Relaxed structures: Fm-3m AgCl(110) on P42/mnm SnO2(100)

3 cells of AgCl(110) on 4 of SnO2(100), with [1-1-2] along [001]; the film is strained by −0.3% and −4.9% in the plane and +3.9% along its normal. The learned potential PET-MAD placed the film on the substrate, for up to three pairs of terminations. DFT then relaxed up to 6 Å on each side of the interface, with the rest of the substrate held and the rest of the film rigid, and the same atoms of each slab alone.

The interface (36 Ag, 36 Cl, 64 O and 32 Sn atoms), relaxed in r2SCAN+rVV10:
168
Lattice="6.4097 0 0 0 9.5039 0 0 0 57.6" pbc="T T F"
O 3.204 1.725 7.123
O 6.409 1.725 7.123
O 3.204 6.477 7.123
O 6.409 6.477 7.123
Sn 1.601 2.321 8.157
Sn 4.806 2.321 8.157
Sn 1.601 7.073 8.157
Sn 4.806 7.073 8.157
O 0 3.425 9.016
O 3.205 3.425 9.016
O 0 8.177 9.016
O 3.205 8.177 9.016
O 1.601 0.973 9.674
O 4.806 0.973 9.674
O 1.601 5.725 9.674
O 4.806 5.725 9.674
Sn 3.203 0.005 10.559
Sn 6.408 0.005 10.559
Sn 3.203 4.757 10.559
Sn 6.408 4.757 10.559
O 1.601 3.822 11.466
O 4.806 3.822 11.466
O 1.601 8.574 11.466
O 4.806 8.574 11.466
O 0 1.451 12.018
O 3.205 1.451 12.018
O 0 6.203 12.018
O 3.205 6.203 12.018
Sn 1.602 2.376 12.931
Sn 4.807 2.376 12.931
Sn 1.602 7.128 12.931
Sn 4.807 7.128 12.931
O 0 3.3 13.854
O 3.205 3.3 13.854
O 0 8.052 13.854
O 3.205 8.052 13.854
O 1.602 0.923 14.383
O 4.807 0.923 14.383
O 1.602 5.676 14.383
O 4.807 5.676 14.383
Sn 0 0 15.307
Sn 3.205 0 15.307
Sn 0 4.752 15.307
Sn 3.205 4.752 15.307
O 1.602 3.828 16.23
O 4.807 3.828 16.23
O 1.602 8.58 16.23
O 4.807 8.58 16.23
O 0 1.452 16.759
O 3.205 1.452 16.759
O 0 6.204 16.759
O 3.205 6.204 16.759
Sn 1.602 2.376 17.683
Sn 4.807 2.376 17.683
Sn 1.602 7.128 17.683
Sn 4.807 7.128 17.683
O 0 3.3 18.606
O 3.205 3.3 18.606
O 0 8.052 18.606
O 3.205 8.052 18.606
O 1.602 0.923 19.135
O 4.807 0.923 19.135
O 1.602 5.676 19.135
O 4.807 5.676 19.135
Sn 0 0 20.059
Sn 3.205 0 20.059
Sn 0 4.752 20.059
Sn 3.205 4.752 20.059
O 1.6 3.828 20.963
O 4.812 3.828 20.964
O 1.601 8.569 20.981
O 4.808 8.573 20.99
O 3.214 1.444 21.52
O 6.405 1.443 21.526
O 0.002 6.183 21.544
O 3.205 6.179 21.547
Sn 1.598 2.395 22.415
Sn 4.822 2.396 22.424
Sn 1.602 7.113 22.441
Sn 4.805 7.126 22.449
O 0.008 3.37 23.346
O 3.214 3.358 23.255
O 0.009 8.081 23.339
O 3.184 8.087 23.346
O 1.591 1.027 23.91
O 4.782 1.068 23.995
O 1.634 5.771 24.025
O 4.824 5.792 23.994
Sn 3.247 4.662 24.767
Sn 3.166 9.478 24.82
Sn 6.373 9.482 24.786
Sn 0.028 4.725 24.924
O 1.701 3.812 25.746
O 4.789 3.958 25.812
O 4.772 8.72 25.767
O 1.542 9.011 25.927
Cl 0.256 6.156 27.029
Ag 1.912 3.226 27.835
Cl 4.742 1.603 27.87
Ag 4.852 7.783 27.9
Ag 0.531 0.405 28.12
Ag 5.581 4 28.238
Cl 2.489 8.405 28.668
Cl 3.582 5.088 29.421
Cl 1.302 2.329 30.019
Ag 3.652 0.734 30.228
Ag 1.584 6.677 30.341
Cl 5.734 8.305 30.316
Ag 4.288 6.527 31.722
Ag 2.572 3.962 31.878
Ag 0.32 0.643 32.086
Cl 4.584 2.292 32.076
Cl 0.305 5.313 32.074
Cl 2.521 8.558 32.199
Ag 3.543 0.639 34.08
Cl 1.407 2.223 34.08
Ag 5.68 3.807 34.08
Cl 3.543 5.391 34.08
Ag 1.407 6.975 34.08
Cl 5.68 8.559 34.08
Ag 0.339 0.639 36.102
Cl 4.612 2.223 36.102
Ag 2.475 3.807 36.102
Cl 0.339 5.391 36.102
Ag 4.612 6.975 36.102
Cl 2.475 8.559 36.102
Ag 3.543 0.639 38.123
Cl 1.407 2.223 38.123
Ag 5.68 3.807 38.123
Cl 3.543 5.391 38.123
Ag 1.407 6.975 38.123
Cl 5.68 8.559 38.123
Ag 0.339 0.639 40.145
Cl 4.612 2.223 40.145
Ag 2.475 3.807 40.145
Cl 0.339 5.391 40.145
Ag 4.612 6.975 40.145
Cl 2.475 8.559 40.145
Ag 3.543 0.639 42.167
Cl 1.407 2.223 42.167
Ag 5.68 3.807 42.167
Cl 3.543 5.391 42.167
Ag 1.407 6.975 42.167
Cl 5.68 8.559 42.167
Ag 0.339 0.639 44.189
Cl 4.612 2.223 44.189
Ag 2.475 3.807 44.189
Cl 0.339 5.391 44.189
Ag 4.612 6.975 44.189
Cl 2.475 8.559 44.189
Ag 3.536 0.635 46.167
Ag 5.672 3.803 46.167
Ag 1.399 6.971 46.167
Cl 1.412 2.232 46.254
Cl 3.549 5.4 46.254
Cl 5.685 8.568 46.254
Cl 4.62 2.214 48.179
Cl 0.346 5.382 48.179
Cl 2.483 8.55 48.179
Ag 0.356 0.637 48.415
Ag 2.493 3.805 48.415
Ag 4.63 6.973 48.415
Ag 3.54 0.632 50.086
Ag 5.676 3.8 50.086
Ag 1.403 6.968 50.086
Cl 1.413 2.23 50.403
Cl 3.55 5.398 50.403
Cl 5.686 8.566 50.403

The strained slab of Fm-3m AgCl(110) alone (36 Ag and 36 Cl atoms), relaxed in r2SCAN+rVV10:
72
Lattice="6.4097 0 0 0 9.5039 0 0 0 38.4" pbc="T T F"
Cl 5.213 2.586 7.588
Cl 6.239 6.283 7.956
Ag 4.3 7.669 8.413
Cl 2.349 9.112 8.502
Ag 5.913 0.72 8.957
Ag 3.435 2.978 9.188
Ag 6.042 4.458 9.767
Ag 1.422 6.863 10.002
Cl 1.264 2.54 10.375
Cl 3.541 5.473 10.366
Ag 3.481 0.536 10.605
Cl 5.913 8.555 10.769
Cl 4.556 2.193 12.343
Ag 0.476 0.791 12.539
Ag 2.559 3.905 12.471
Cl 0.348 5.354 12.452
Ag 4.63 6.888 12.522
Cl 2.532 8.499 12.536
Ag 3.562 0.655 14.518
Cl 1.426 2.239 14.518
Ag 5.699 3.823 14.518
Cl 3.562 5.407 14.518
Ag 1.426 6.991 14.518
Cl 5.699 8.575 14.518
Ag 0.358 0.655 16.54
Cl 4.631 2.239 16.54
Ag 2.494 3.823 16.54
Cl 0.358 5.407 16.54
Ag 4.631 6.991 16.54
Cl 2.494 8.575 16.54
Ag 3.562 0.655 18.562
Cl 1.426 2.239 18.562
Ag 5.699 3.823 18.562
Cl 3.562 5.407 18.562
Ag 1.426 6.991 18.562
Cl 5.699 8.575 18.562
Ag 0.358 0.655 20.584
Cl 4.631 2.239 20.584
Ag 2.494 3.823 20.584
Cl 0.358 5.407 20.584
Ag 4.631 6.991 20.584
Cl 2.494 8.575 20.584
Ag 3.562 0.655 22.605
Cl 1.426 2.239 22.605
Ag 5.699 3.823 22.605
Cl 3.562 5.407 22.605
Ag 1.426 6.991 22.605
Cl 5.699 8.575 22.605
Ag 0.358 0.655 24.627
Cl 4.631 2.239 24.627
Ag 2.494 3.823 24.627
Cl 0.358 5.407 24.627
Ag 4.631 6.991 24.627
Cl 2.494 8.575 24.627
Ag 3.555 0.651 26.605
Ag 5.691 3.819 26.605
Ag 1.418 6.987 26.605
Cl 1.431 2.248 26.692
Cl 3.568 5.416 26.692
Cl 5.704 8.584 26.692
Cl 4.639 2.23 28.617
Cl 0.366 5.398 28.617
Cl 2.502 8.566 28.617
Ag 0.376 0.653 28.854
Ag 2.512 3.821 28.854
Ag 4.649 6.989 28.854
Ag 3.559 0.648 30.524
Ag 5.696 3.816 30.524
Ag 1.423 6.984 30.524
Cl 1.432 2.246 30.841
Cl 3.569 5.414 30.841
Cl 5.705 8.582 30.841
